Relaxed structures: amorphous SiO2/HfO2 with an oxide layer of 50% Pr and 50% Sc

Each slab has the added oxide between SiO2 below and HfO2 above. Learned potentials melted, quenched and relaxed it. DFT then relaxed only its middle, for up to 12 steps.

A slab (Hf24O108Pr4Sc4Si24), relaxed in r2SCAN:
164
Lattice="10.5 0 0 0 10.5 0 0 0 29" pbc="T T F"
O 2.17 0.05 5.236
O 9.89 1.242 5.195
O 4.675 0.869 5.261
O 7.197 1.579 5.438
O 4.207 8.718 5.597
O 5.341 3.475 5.716
Si 0.76 0.581 5.888
Si 3.661 10.243 5.866
Si 5.706 1.906 5.981
O 4.379 6.017 5.975
O 2.787 3.875 6.077
Si 8.631 1.666 6.188
Si 4.265 4.461 6.43
Si 4.683 7.5 6.588
O 0.191 9.733 6.595
O 0.354 4.46 6.746
O 1.183 1.843 6.814
O 8.65 3.185 6.777
O 6.298 7.531 6.849
Si 1.56 3.396 7.025
O 8.454 5.859 7.152
O 8.646 0.603 7.431
Si 9.352 4.511 7.381
O 3.704 10.429 7.491
O 5.608 1.663 7.598
Si 7.62 7.162 7.736
O 8.622 8.437 7.733
Si 9.533 9.768 7.738
O 3.813 7.754 7.944
O 4.452 4.374 8.054
Si 4.726 0.668 8.521
O 2.054 3.38 8.57
O 9.582 4.357 8.977
Si 3.219 4.345 9.16
O 10.173 9.617 9.236
O 5.493 9.904 9.245
O 2.69 5.885 9.273
O 7.191 6.955 9.321
Si 3.111 7.419 9.296
O 1.932 8.492 9.323
O 10.458 6.813 9.36
O 4.019 1.425 9.745
Si 0.441 8.322 9.852
Si 10.26 5.346 10.101
O 4.129 7.812 10.483
O 0.947 4.424 10.625
Si 5.038 9.138 10.599
O 3.408 3.903 10.706
Si 7.322 7.376 10.889
O 8.694 8.131 11.271
Si 3.772 1.192 11.357
O 6.343 8.604 11.359
O 0.618 8.19 11.49
O 2.157 0.968 11.559
O 9.693 5.817 11.568
Si 2.124 4.243 11.693
O 4.42 10.171 11.682
O 7.107 6.133 11.873
Si 9.837 7.346 12.133
O 4.495 2.167 12.342
O 2.448 5.646 12.423
O 10.238 1.249 12.722
O 1.638 3.15 12.779
Si 1.35 1.556 12.863
O 7.438 1.508 13.123
O 5.04 5.685 13.132
Si 6.579 6.115 13.437
Si 8.93 1.294 13.704
Si 3.506 5.782 13.662
O 9.924 7.552 13.689
Pr 6.234 9.976 13.765
O 6.784 7.565 14.121
O 1.9 0.753 14.157
Pr 1.457 8.873 14.184
Pr 5.394 3.034 14.255
O 7.194 4.882 14.319
O 3.277 7.23 14.321
O 3.421 4.426 14.52
O 8.699 10.384 14.554
O 4.761 0.782 14.781
O 9.257 2.3 14.975
Pr 8.654 7.974 15.734
Sc 8.496 4.07 15.755
O 2.968 9.31 15.9
Hf 3.097 0.859 16.034
O 9.36 5.799 16.111
O 1.664 5.987 16.09
O 0.265 9.039 16.079
O 6.996 2.567 16.164
O 1.697 2.473 16.302
O 6.955 9.829 16.29
Hf 8.195 0.952 16.405
Sc 3.207 7.297 16.43
O 4.257 2.742 16.52
Sc 2.76 4.22 16.457
O 4.355 5.565 16.954
Hf 0.32 5.877 17.572
O 1.84 0.493 17.746
O 4.491 0.474 17.727
O 9.705 0.665 17.721
O 9.421 3.797 17.657
O 7.025 7.548 17.776
O 9.714 7.723 17.926
O 4.539 7.976 17.885
Hf 5.604 2.389 17.961
Hf 0.695 2.415 18.116
O 1.471 4.326 18.109
Hf 0.672 9.31 18.121
Hf 5.96 9.472 18.134
O 1.824 7.447 18.181
O 7.103 1.032 18.256
Hf 5.736 6.027 18.35
O 6.644 4.105 18.364
Hf 3.185 0.736 19.486
Hf 8.507 4.276 19.472
Hf 8.432 7.648 19.474
Sc 8.64 0.531 19.572
Hf 3.329 7.893 19.558
O 7.356 9.365 19.563
O 1.831 2.131 19.662
O 9.871 5.794 19.684
O 2.084 9.474 19.7
O 4.754 2.19 19.76
O 7.332 5.987 19.79
O 9.92 9.416 19.845
O 9.537 2.45 19.855
O 4.534 6.188 19.882
O 4.666 9.46 19.922
O 3.444 0.678 21.58
O 8.694 0.675 21.573
O 3.453 4.171 21.579
O 8.704 4.164 21.575
O 3.446 7.68 21.583
O 8.697 7.674 21.575
O 0.722 0.675 21.774
O 5.972 0.673 21.775
O 0.731 4.172 21.767
O 5.98 4.173 21.767
O 0.724 7.674 21.774
O 5.972 7.675 21.776
Hf 4.859 2.424 22.062
Hf 10.109 2.424 22.059
Hf 4.864 5.922 22.063
Hf 10.115 5.92 22.058
Hf 4.857 9.426 22.068
Hf 10.109 9.425 22.06
Hf 2.192 0.675 23.164
Hf 7.445 0.673 23.16
Hf 2.196 4.172 23.161
Hf 7.448 4.169 23.158
Hf 2.195 7.674 23.165
Hf 7.447 7.672 23.16
O 3.488 2.425 23.536
O 8.738 2.419 23.533
O 3.491 5.923 23.532
O 8.742 5.919 23.526
O 3.486 9.43 23.54
O 8.738 9.424 23.53
O 1.045 2.428 23.589
O 6.297 2.426 23.588
O 1.051 5.922 23.587
O 6.303 5.92 23.588
O 1.045 9.425 23.587
O 6.298 9.423 23.59

A slab (Hf24O108Pr4Sc4Si24), relaxed in r2SCAN:
164
Lattice="10.5 0 0 0 10.5 0 0 0 29" pbc="T T F"
O 2.688 8.373 5.212
O 8.114 7.74 5.309
O 5.634 8.903 5.252
O 8.917 5.226 5.544
O 0.233 7.231 5.533
O 9.83 2.774 5.756
O 2.514 5.866 5.882
Si 4.132 8.754 5.914
O 1.936 1.716 6.032
O 7.098 3.295 5.96
Si 9.237 6.753 5.972
Si 1.753 7.309 6.059
Si 7.04 8.724 6.056
O 4.581 2.198 6.221
O 4.945 4.82 6.202
Si 8.638 3.799 6.257
O 7.721 10.191 6.275
O 3.812 10.216 6.522
O 10.269 0.332 6.628
Si 0.407 1.832 6.584
Si 5.612 3.394 6.626
Si 3.354 1.25 6.733
Si 3.883 5.871 6.777
O 4.424 7.41 6.802
Si 8.854 0.055 7.388
O 9.16 6.843 7.595
O 6.888 8.104 7.577
O 1.863 7.658 7.679
O 8.757 3.938 7.884
O 0.353 2.418 8.122
O 8.46 1.379 8.238
O 5.71 3.415 8.23
O 3.043 1.366 8.302
O 3.432 5.638 8.332
Si 8.254 7.881 8.449
O 9.001 9.326 8.432
Si 9.342 2.672 8.715
Si 2.546 6.866 8.957
Si 3.431 1.048 9.813
Si 5.279 3.098 9.754
O 3.736 7.632 9.761
O 4.985 1.489 9.872
O 8.121 7.383 9.961
O 1.464 6.573 10.122
O 3.216 10.02 10.126
O 3.911 3.863 10.238
O 9.449 2.971 10.281
O 6.438 3.366 10.827
O 2.527 1.807 10.917
O 1.263 4.072 10.912
Si 3.598 8.713 10.936
Si 2.71 3.397 11.242
O 9.376 5.383 11.241
Si 10.196 3.983 11.288
Si 8.882 6.93 11.339
O 7.716 1.096 11.542
O 10.254 7.775 11.61
Si 1.236 7.115 11.66
O 2.34 8.311 11.929
Si 6.756 2.276 12.028
O 4.789 8.79 11.982
Pr 6.851 9.766 12.443
O 7.852 7.363 12.482
O 5.427 1.546 12.659
O 3.079 3.581 12.792
O 10.157 3.459 12.853
O 1.529 6.162 12.917
O 7.495 3.236 13.133
Si 8.861 3.601 13.859
O 5.47 5.88 13.923
Sc 3.908 1.962 14.017
Pr 3.801 7.571 14.048
Sc 1.777 4.555 14.256
Sc 7.264 6.586 14.289
O 8.819 5.175 14.352
O 6.103 8.346 14.41
O 7.378 0.1 14.62
O 2.151 2.673 14.988
O 5.265 2.844 15.113
O 3.214 5.565 15.186
O 3.747 0.414 15.314
O 9.067 2.884 15.307
Si 7.151 9.199 15.363
Hf 5.007 4.708 15.538
O 8.433 8.188 15.482
O 2.332 8.789 15.751
O 0.616 4.687 15.948
O 6.899 5.407 16.131
Hf 8.983 4.651 16.433
Si 2.852 10.187 16.422
Sc 1.04 2.579 16.565
Pr 0.116 8.373 16.65
O 6.275 9.468 16.68
Pr 6.587 1.472 16.902
O 1.405 0.388 17.046
O 8.572 0.49 17.424
O 4.845 4.161 17.502
O 9.831 6.32 17.51
O 10.147 3.532 17.821
O 2.254 3.497 17.923
O 7.692 3.733 17.882
O 4.934 6.999 17.882
O 3.603 10.141 17.883
O 1.952 7 17.99
Hf 1.099 5.201 18.207
O 7.52 6.975 18.169
Hf 6.301 5.318 18.355
Hf 6.247 8.511 18.437
O 10.202 9.071 18.845
O 6.38 0.021 18.916
O 5.01 2.071 19.132
Hf 1.264 0.046 19.197
Hf 8.561 0.099 19.32
Hf 3.78 3.598 19.297
Hf 3.503 7.099 19.383
O 10.284 1.335 19.498
Hf 9.022 3.4 19.5
Hf 9.039 6.884 19.482
Hf 4.437 0.219 19.655
O 10.263 5.234 19.767
O 4.917 5.266 19.79
O 2.575 1.463 19.904
O 7.753 5.223 19.95
O 2.414 5.278 19.878
O 4.869 8.655 19.862
O 7.822 8.669 19.936
O 7.787 1.885 19.994
O 2.295 8.911 19.976
O 3.664 0 21.599
O 8.913 0.002 21.598
O 3.659 3.51 21.596
O 8.91 3.502 21.599
O 3.665 7.002 21.596
O 8.914 7.005 21.596
O 1.137 0.004 21.794
O 6.387 0.002 21.79
O 1.134 3.503 21.794
O 6.384 3.504 21.793
O 1.14 7.005 21.788
O 6.389 7.005 21.796
Hf 2.25 1.754 22.083
Hf 7.502 1.754 22.082
Hf 2.253 5.254 22.08
Hf 7.501 5.254 22.082
Hf 2.256 8.755 22.082
Hf 7.506 8.754 22.083
Hf 4.921 0.002 23.18
Hf 10.168 0.001 23.182
Hf 4.914 3.504 23.18
Hf 10.164 3.502 23.182
Hf 4.918 7.003 23.182
Hf 10.171 7.003 23.178
O 0.814 1.752 23.609
O 3.624 1.759 23.551
O 6.064 1.752 23.605
O 8.873 1.754 23.555
O 0.815 5.254 23.604
O 3.621 5.257 23.557
O 6.063 5.252 23.607
O 8.874 5.256 23.553
O 0.821 8.752 23.605
O 3.629 8.753 23.556
O 6.07 8.755 23.608
O 8.88 8.755 23.556

A slab (Hf24O108Pr4Sc4Si24), relaxed in r2SCAN:
164
Lattice="10.5 0 0 0 10.5 0 0 0 29" pbc="T T F"
O 8.064 9.692 5.135
O 6.904 7.275 5.377
O 8.141 2.042 5.577
O 1.685 6.778 5.646
O 1.143 9.414 5.64
O 9.667 7.594 5.651
O 4.306 6.373 5.773
Si 8.178 8.204 5.841
O 1.596 1.596 5.954
O 2.412 4.269 6.014
Si 8.206 0.493 6.13
Si 0.683 7.931 6.174
O 10.346 3.455 6.329
Si 2.838 5.842 6.3
Si 5.647 7.048 6.429
Si 0.858 0.258 6.522
O 9.749 0.4 6.644
Si 1.409 3.101 6.587
Si 8.802 3.103 6.653
O 8.108 4.556 6.828
O 6.993 0.261 7.225
O 5.395 8.51 7.158
O 7.948 8.412 7.461
O 6.148 6.028 7.577
O 0.767 7.976 7.805
O 2.857 6.079 7.894
Si 6.639 9.309 7.894
O 8.52 2.298 8.05
O 1.36 10.481 8.045
Si 7.375 5.182 8.145
O 1.627 2.932 8.174
O 8.654 6.077 8.726
Si 0.899 9.18 8.895
O 6.852 3.969 9.079
Si 2.976 7.081 9.239
Si 7.582 2.556 9.327
O 6.313 1.564 9.521
O 4.587 7.3 9.519
O 2.325 8.593 9.511
O 6.104 9.518 9.526
O 9.951 8.649 9.673
Si 1.894 2.787 9.79
Si 8.958 7.242 9.859
O 7.364 7.598 10.092
O 3.177 3.774 10.237
Si 5.822 7.93 10.336
O 1.929 1.328 10.416
O 2.233 6.256 10.395
O 8.606 2.393 10.526
Si 6.058 0.464 10.66
O 0.869 3.81 10.708
Si 2.177 4.801 11.066
O 9.419 6.454 11.171
O 4.647 0.282 11.286
O 7.28 0.522 11.713
O 5.513 7.834 11.877
Si 8.471 1.67 11.987
Sc 2.91 0.752 12.117
O 9.842 0.986 12.45
O 2.21 5.065 12.652
Si 9.222 6.596 12.809
O 2.837 2.457 12.98
O 8.245 2.921 12.965
O 5.238 5.347 13.041
O 7.565 6.595 13.12
Si 5.909 6.841 13.175
O 10.107 7.875 13.193
Pr 0.301 3.217 13.296
O 9.707 5.249 13.56
O 2.529 9.859 13.661
Hf 3.728 4.107 13.924
Pr 2.011 7.397 14.387
Pr 9.531 9.891 14.37
O 5.358 7.566 14.453
Pr 7.448 4.289 14.653
O 5.232 3.35 14.899
O 7.561 9.345 14.86
O 4.696 0.302 15.053
O 10.437 1.67 15.125
O 3.217 5.55 15.214
Si 3.208 10.171 15.152
O 7.523 1.995 15.444
O 1.984 3.336 15.358
O 0.343 8.303 15.65
Sc 5.92 9.046 15.779
O 3.299 8.723 15.89
O 2.256 0.697 15.963
Si 1.305 1.989 15.986
Hf 5.698 1.814 16.295
O 9.116 4.099 16.311
Sc 8.9 2.215 16.876
Hf 3.243 4.833 17.161
Si 0.011 8.444 17.212
O 6.136 0.14 17.264
O 4.143 2.844 17.35
O 7.454 6.147 17.314
O 0.653 2.204 17.441
O 9.399 9.621 17.444
O 5.617 8.2 17.604
O 6.779 2.839 17.708
O 2.109 6.395 17.675
O 10.104 6.949 17.842
Hf 8.958 5.172 18.032
O 4.641 5.893 17.95
Sc 3.63 7.917 18.05
O 1.325 9.041 17.951
O 3.776 9.875 18.712
O 9.132 2.993 18.785
O 2.333 3.98 18.873
Hf 6.322 6.588 18.987
Hf 5.841 9.819 19.113
Hf 3.922 2.695 19.333
O 7.52 8.442 19.333
Hf 0.684 2.768 19.389
Hf 1.063 6.664 19.44
Hf 8.952 9.784 19.44
O 7.66 0.763 19.469
O 7.638 4.952 19.547
Hf 7.175 2.891 19.614
Hf 1.999 9.913 19.634
O 2.348 1.459 19.666
O 0.028 4.829 19.77
O 10.425 0.813 19.93
O 5.218 1.26 19.935
O 5.176 4.151 19.941
O 2.524 7.912 19.901
O 5.099 7.98 19.967
O 10.347 8.249 20.016
O 1.149 2.827 21.582
O 6.404 2.823 21.59
O 1.153 6.322 21.582
O 6.404 6.317 21.587
O 1.149 9.82 21.581
O 6.398 9.826 21.589
O 3.874 2.823 21.776
O 9.125 2.827 21.787
O 3.877 6.323 21.784
O 9.126 6.326 21.779
O 3.873 9.825 21.784
O 9.119 9.823 21.774
Hf 4.989 1.075 22.073
Hf 10.235 1.073 22.062
Hf 4.991 4.572 22.07
Hf 10.24 4.577 22.067
Hf 4.987 8.074 22.07
Hf 10.239 8.076 22.064
Hf 2.401 2.822 23.166
Hf 7.653 2.824 23.177
Hf 2.401 6.322 23.17
Hf 7.654 6.323 23.172
Hf 2.398 9.823 23.169
Hf 7.652 9.822 23.171
O 1.102 1.073 23.535
O 6.355 1.077 23.549
O 1.103 4.578 23.545
O 6.356 4.573 23.548
O 1.106 8.075 23.539
O 6.358 8.073 23.541
O 3.543 1.077 23.594
O 8.797 1.069 23.59
O 3.546 4.569 23.589
O 8.799 4.578 23.595
O 3.547 8.072 23.595
O 8.8 8.076 23.592

A slab (Hf24O108Pr4Sc4Si24), relaxed in r2SCAN:
164
Lattice="10.5 0 0 0 10.5 0 0 0 29" pbc="T T F"
O 3.106 8.949 5.261
O 0.48 10.253 5.29
O 5.95 8.423 5.412
O 4.925 0.256 5.742
O 8.492 9.428 5.849
Si 4.584 9.181 5.939
O 8.967 1.576 5.99
Si 1.683 9.349 5.984
O 7.892 6.78 6.087
Si 9.61 0.079 6.168
Si 7.364 8.308 6.256
O 0.907 7.991 6.377
O 6.48 2.259 6.505
O 8.209 4.13 6.681
O 10.202 5.732 6.8
Si 5.309 1.259 6.946
Si 8.014 2.541 6.912
Si 8.597 5.654 7.031
O 3.987 2.076 7.314
O 2.145 10.183 7.296
Si 0.682 6.831 7.456
O 4.511 8.769 7.533
O 10.131 0.107 7.726
O 2.105 6.207 7.827
O 7.072 8.589 7.84
O 5.833 0.377 8.208
Si 1.116 0.447 8.289
O 1.533 2.036 8.274
O 8.243 2.182 8.484
Si 3.064 2.583 8.512
Si 5.747 9.278 8.478
O 3.358 4.165 8.58
O 8.265 6.064 8.581
O 0.012 7.313 8.86
Si 2.675 5.5 9.147
O 3.912 6.517 9.536
Si 9.317 6.614 9.682
O 1.287 10.304 9.788
O 3.544 1.928 9.91
O 5.473 8.72 9.936
Si 7.554 2.11 9.971
O 6.035 2.689 10.247
O 7.591 0.559 10.462
O 1.901 5.225 10.538
O 9.787 5.284 10.463
Si 4.387 7.668 10.552
O 8.871 7.717 10.776
O 8.517 2.979 10.934
O 3.101 8.594 10.947
Si 4.568 2.596 10.97
Si 1.827 9.574 11.135
O 3.958 3.997 11.523
Si 8.783 4.497 11.451
O 7.399 5.237 11.668
O 0.764 8.476 11.745
O 4.989 7.035 11.896
Si 7.727 10.374 11.916
Si 2.487 4.609 11.957
Si 9.677 8.355 12.064
O 6.99 8.985 12.239
O 9.308 9.953 12.198
O 2.263 0.177 12.263
O 4.591 1.644 12.268
O 1.466 3.434 12.451
Sc 6.867 6.87 12.713
O 9.495 4.354 12.914
Si 3.613 0.624 13.104
O 7.286 0.848 13.137
O 9.9 1.886 13.21
O 2.603 5.631 13.189
O 9.145 7.485 13.332
O 4.502 9.812 13.307
Si 0.141 3.263 13.401
Pr 3.591 7.724 13.806
Pr 7.271 3.143 13.971
Sc 6.403 9.684 14.179
Sc 9.699 0.303 14.341
O 6.81 5.386 14.31
O 5.941 7.755 14.355
O 3.327 1.241 14.572
O 0.416 9.22 14.629
O 0.459 3.557 14.951
O 8.248 9.681 15.167
Hf 9.585 7.853 15.383
Pr 2.065 5.041 15.636
O 5.771 2.547 15.819
O 8.444 2.992 15.81
O 4.14 6.373 15.795
O 0.487 6.605 15.797
O 0.278 0.999 15.885
Hf 6.254 6.356 15.907
O 2.987 8.723 15.867
O 5.538 9.988 15.968
Hf 4.461 1.062 16.288
Sc 1.409 9.889 16.301
O 7.889 7.394 16.467
Hf 10.245 2.626 16.874
O 1.556 3.545 17.344
O 6.638 4.995 17.316
O 10.09 9.108 17.288
O 2.777 0.645 17.385
Hf 3.447 7.538 17.422
Hf 7.098 2.928 17.5
Pr 7.365 9.593 17.486
O 8.512 1.235 17.583
O 2.56 5.861 17.915
O 5.747 1.028 17.976
O 9.079 3.955 18.104
O 5.306 7.246 18.122
O 1.887 8.695 18.291
O 5.368 3.482 18.648
Si 0.291 8.63 18.697
O 0.358 1.737 18.86
Hf 2.24 4.195 19.121
O 10.082 7.247 19.062
Hf 5.644 5.425 19.159
Hf 2.165 0.645 19.328
Hf 9.302 5.467 19.387
O 3.185 2.387 19.511
Hf 8.937 1.164 19.567
Hf 5.23 1.721 19.735
O 7.322 2.31 19.677
O 0.321 9.829 19.847
O 7.775 10.042 19.785
O 3.972 10.434 19.941
O 0.478 4.611 19.979
O 3.893 4.978 20.013
O 7.423 5.147 19.984
O 2.169 0.822 21.598
O 5.67 0.822 21.602
O 9.171 0.823 21.602
O 2.172 6.074 21.607
O 5.671 6.07 21.605
O 9.174 6.074 21.604
O 2.174 3.546 21.797
O 5.673 3.543 21.798
O 9.174 3.546 21.802
O 2.174 8.795 21.8
O 5.674 8.793 21.796
O 9.172 8.795 21.798
Hf 0.423 4.661 22.089
Hf 3.924 4.66 22.087
Hf 7.423 4.658 22.087
Hf 0.422 9.909 22.083
Hf 3.924 9.907 22.082
Hf 7.424 9.909 22.085
Hf 2.173 2.071 23.184
Hf 5.672 2.071 23.188
Hf 9.173 2.071 23.188
Hf 2.172 7.324 23.192
Hf 5.673 7.322 23.188
Hf 9.172 7.323 23.189
O 0.422 0.776 23.555
O 3.922 0.776 23.553
O 7.424 0.775 23.559
O 0.426 3.217 23.612
O 3.923 3.217 23.612
O 7.422 3.217 23.614
O 0.422 6.028 23.563
O 3.924 6.026 23.56
O 7.423 6.027 23.558
O 0.422 8.47 23.611
O 3.924 8.468 23.613
O 7.421 8.468 23.613

A slab (Hf24O108Pr4Sc4Si24), relaxed in r2SCAN:
164
Lattice="10.5 0 0 0 10.5 0 0 0 29" pbc="T T F"
O 5.563 3.87 5.171
O 8.309 4.967 5.186
O 2.836 3.386 5.406
O 0.028 6.51 5.445
O 0.514 9.245 5.561
O 0.252 3.848 5.669
O 1.137 1.319 5.863
Si 7.028 4.199 5.873
Si 9.777 5.136 5.907
Si 4.324 3.213 6.048
O 6.629 0.207 6.066
O 9.182 0.542 6.085
O 7.637 2.713 6.082
Si 1.472 2.885 6.142
O 4.456 1.588 6.176
O 4.326 9.26 6.225
Si 0.607 7.782 6.275
Si 0.201 0.11 6.396
Si 5.103 0.162 6.618
Si 7.81 1.194 6.581
O 2.194 7.564 6.593
O 6.644 5.121 7.168
Si 3.623 8.075 7.164
O 4.559 6.758 7.378
O 4.365 4.037 7.47
O 9.522 5.233 7.495
O 10.154 7.907 7.598
O 1.792 2.909 7.734
Si 5.218 5.362 7.936
O 0.399 10.289 8.018
O 5.194 0.178 8.225
O 7.838 1.337 8.183
O 3.38 8.829 8.589
Si 10.381 8.952 8.831
Si 9.465 4.772 9.06
Si 4.691 9.529 9.238
Si 1.538 3.016 9.32
O 8.201 3.749 9.336
O 0.175 3.815 9.45
O 5.183 5.606 9.525
O 5.722 8.321 9.456
Si 7.781 2.184 9.567
O 9.078 8.76 9.8
O 1.067 8.91 9.941
O 9.744 6.095 10.019
O 7.417 6.602 9.998
O 2.675 3.845 10.143
O 1.339 1.622 10.173
Si 5.867 6.905 10.232
O 6.313 2.138 10.341
Si 8.747 7.275 10.553
O 4.355 10.242 10.592
O 8.468 1.234 10.729
Si 1.608 8.888 11.462
O 2.619 7.724 11.647
Si 6.813 1.234 11.663
Si 1.412 1.384 11.794
Si 2.582 4.007 11.762
O 5.489 7.054 11.776
O 6.951 10.12 11.846
Sc 9.098 10.12 11.886
O 2.362 10.454 11.955
O 1.206 4.78 12.15
O 8.612 7.778 12.076
Si 4.15 10.44 12.161
O 2.414 2.498 12.399
O 0.336 9.027 12.416
O 0.028 1.17 12.547
O 5.001 1.288 12.481
O 3.853 4.708 12.454
O 7.39 2.058 12.948
Sc 3.822 6.766 12.862
O 7.062 4.86 13.179
O 4.403 9.247 13.167
Pr 6.597 8.41 13.479
Pr 5.448 3.265 13.745
Si 0.751 5.093 13.686
O 9.714 4.441 13.878
O 0.766 6.66 13.934
O 8.732 9.913 13.894
Sc 10.027 8.18 14.102
Si 8.252 5.139 14.167
O 8.491 6.745 14.561
O 4.73 6.85 14.562
Pr 8.999 1.688 14.67
O 1.829 4.391 14.662
O 2.857 1.602 15.432
O 6.901 2.224 15.577
O 7.788 4.691 15.697
O 6.714 8.2 15.926
O 4.539 3.764 16.017
O 10.349 8.648 16.008
Hf 2.474 3.424 16.236
O 0.207 2.825 16.307
Sc 4.668 7.414 16.43
O 4.36 9.376 16.461
Hf 7.84 6.687 16.561
Hf 3.382 0.486 16.892
Hf 6.375 3.564 16.957
O 6.145 5.782 17.268
O 5.232 1.178 17.611
O 8.906 0.227 17.694
O 1.554 4.705 17.699
O 9.184 5.648 17.695
Pr 6.604 9.737 17.654
Hf 10.159 3.871 17.85
O 3.358 6.765 17.816
Hf 10.353 9.249 17.812
O 1.631 10.351 17.803
O 2.809 2.248 18.089
O 8.459 8.07 18.133
O 8.233 2.967 18.154
O 5.617 7.962 18.686
O 5.524 3.64 18.855
Hf 1.945 6.17 19.031
O 0.457 7.676 18.971
Hf 5.359 6.129 19.218
Hf 8.838 1.417 19.307
O 0.119 2.535 19.282
Hf 1.67 1.197 19.39
Hf 5.123 1.822 19.468
Hf 9.095 6.641 19.462
O 6.926 0.69 19.741
O 10.456 0.053 19.85
O 3.571 0.502 19.882
O 0.049 5.28 19.875
O 7.237 5.727 19.889
O 3.562 5.395 19.964
O 1.813 1.437 21.521
O 5.318 1.435 21.521
O 8.816 1.439 21.522
O 1.822 6.688 21.535
O 5.321 6.687 21.535
O 8.824 6.692 21.541
O 1.817 4.161 21.726
O 5.32 4.16 21.723
O 8.819 4.164 21.73
O 1.822 9.408 21.718
O 5.32 9.406 21.719
O 8.821 9.411 21.727
Hf 0.071 0.026 22.003
Hf 3.571 0.024 22.001
Hf 7.069 0.024 22.005
Hf 0.07 5.279 22.022
Hf 3.57 5.276 22.015
Hf 7.069 5.278 22.02
Hf 1.816 2.686 23.109
Hf 5.318 2.686 23.108
Hf 8.817 2.686 23.111
Hf 1.823 7.941 23.116
Hf 5.32 7.94 23.117
Hf 8.823 7.943 23.123
O 0.065 1.391 23.478
O 3.568 1.393 23.473
O 7.066 1.391 23.477
O 0.067 3.833 23.544
O 3.567 3.834 23.538
O 7.066 3.833 23.542
O 0.078 6.645 23.498
O 3.573 6.644 23.49
O 7.071 6.645 23.495
O 0.075 9.089 23.537
O 3.571 9.089 23.537
O 7.069 9.088 23.538

A slab (Hf24O108Pr4Sc4Si24), relaxed in r2SCAN:
164
Lattice="10.5 0 0 0 10.5 0 0 0 29" pbc="T T F"
O 8.124 0.929 5.241
O 9.106 3.44 5.441
O 7.974 6.078 5.385
O 0.269 1.223 5.513
O 7.489 8.835 5.458
O 5.513 0.102 5.554
Si 9.298 1.867 5.879
Si 7.098 10.354 5.903
O 2.879 0.58 6.053
O 4.642 2.486 6.146
Si 7.268 7.373 6.138
Si 8.251 4.642 6.163
O 5.643 7.14 6.178
O 1.047 9.253 6.318
Si 1.318 0.357 6.433
Si 4.408 0.924 6.438
O 6.774 4.021 6.363
O 4.247 4.987 6.4
O 2.831 7.26 6.497
Si 5.257 3.793 6.832
Si 4.265 6.544 6.82
Si 1.547 7.996 7.224
O 7.22 0.104 7.515
O 9.171 1.807 7.499
O 0.276 7.023 7.506
O 9.016 5.047 7.553
O 8.074 7.434 7.572
O 4.71 0.629 8.027
O 1.049 0.831 7.97
Si 9.333 6.546 8.127
O 5.75 8.758 8.331
O 5.366 3.629 8.445
O 4.401 6.579 8.442
O 2.059 8.61 8.631
Si 6.03 10.327 8.568
Si 10.263 1.562 8.652
O 2.837 3.448 9.005
O 0.242 3.035 9.185
Si 5.305 7.567 9.328
Si 4.326 3.39 9.68
O 9.262 6.682 9.731
O 9.532 0.747 9.805
Si 1.53 3.568 9.991
O 6.628 6.985 10.016
Si 2.731 8.651 10.126
O 5.95 10.496 10.171
O 4.41 1.969 10.418
O 4.242 8.055 10.427
O 3.109 10.201 10.518
O 1.501 5.079 10.574
Si 8.089 7.432 10.576
O 8.273 9.062 10.551
Si 4.524 0.452 10.866
O 4.467 4.402 10.949
O 1.758 7.679 10.966
Si 9.216 10.33 11.084
O 1.601 2.555 11.281
Si 1.799 6.233 11.708
O 0.054 9.8 11.755
O 8.076 7.074 12.125
O 8.309 0.6 12.204
O 3.315 6.075 12.409
O 4.9 0.303 12.463
Si 4.213 4.451 12.586
O 0.641 6.158 12.83
Si 1.776 2.583 12.873
O 4.786 2.868 13.048
O 8.13 4.351 13.17
O 2.662 3.953 13.252
Pr 7.23 9.124 13.279
O 2.659 1.325 13.361
O 2.439 8.651 13.448
Si 4.294 1.407 13.542
O 5.382 5.215 13.486
Sc 9.22 6.18 13.527
Sc 0.559 9.214 13.539
O 0.5 2.925 13.789
Pr 8.722 2.005 14.02
Si 6.861 4.717 14.131
Hf 3.68 7.466 14.195
O 9.282 8.295 14.197
O 5.415 8.528 14.58
O 10.428 0.212 14.743
O 7.348 6.128 14.819
O 7.757 0.033 15.027
Hf 1.527 4.577 14.989
O 4.718 1.03 15.052
O 6.738 3.426 15.108
O 2.739 6.014 15.147
O 10.163 5.302 15.186
O 3.374 8.447 16.002
Hf 9.338 9.638 16.028
O 0.452 8.005 16.189
Hf 4.954 9.762 16.316
O 2.466 3.484 16.383
Pr 5.05 3.047 16.732
Sc 6.603 6.627 16.704
Hf 9.789 6.365 16.842
O 8.336 7.911 16.781
O 5.15 5.367 17.232
O 8.137 5.313 17.366
O 5.893 8.48 17.446
Hf 1.921 8.755 17.366
O 0.402 10.131 17.625
O 3.417 10.219 17.641
O 0.706 5.223 17.712
O 8.141 10.32 17.697
O 5.63 0.983 17.788
Hf 1.857 3.586 18.344
O 3.546 2.501 18.742
O 7.437 2.839 18.741
Hf 8.039 8.45 18.745
O 0.478 2.304 18.803
O 2.212 7.483 18.803
O 9.756 7.466 18.81
O 6.903 6.857 19.003
Hf 7.311 0.957 19.121
Pr 4.434 6.457 19.227
Hf 4.059 0.68 19.292
Hf 7.618 4.823 19.265
Hf 0.423 0.492 19.422
Sc 0.668 6.224 19.583
O 2.291 4.865 19.841
O 5.836 10.236 19.937
O 9.1 10.164 19.926
O 2.251 10.312 19.897
O 5.74 4.705 19.999
O 9.449 4.902 19.987
O 0.552 0.88 21.579
O 4.052 0.887 21.575
O 7.552 0.887 21.578
O 0.556 6.13 21.583
O 4.053 6.138 21.58
O 7.551 6.139 21.583
O 0.554 3.604 21.773
O 4.053 3.612 21.776
O 7.556 3.613 21.771
O 0.552 8.854 21.764
O 4.053 8.861 21.778
O 7.552 8.861 21.776
Hf 2.303 4.725 22.065
Hf 5.804 4.729 22.061
Hf 9.306 4.727 22.064
Hf 2.301 9.974 22.057
Hf 5.802 9.977 22.063
Hf 9.303 9.976 22.058
Hf 0.552 2.136 23.164
Hf 4.051 2.139 23.161
Hf 7.553 2.143 23.16
Hf 0.553 7.391 23.162
Hf 4.052 7.389 23.167
Hf 7.552 7.393 23.167
O 2.301 0.844 23.529
O 5.8 0.849 23.532
O 9.301 0.846 23.531
O 2.305 6.097 23.537
O 5.801 6.098 23.535
O 9.303 6.098 23.536
O 2.3 3.286 23.593
O 5.805 3.289 23.585
O 9.303 3.288 23.59
O 2.297 8.539 23.588
O 5.803 8.54 23.595
O 9.306 8.541 23.587
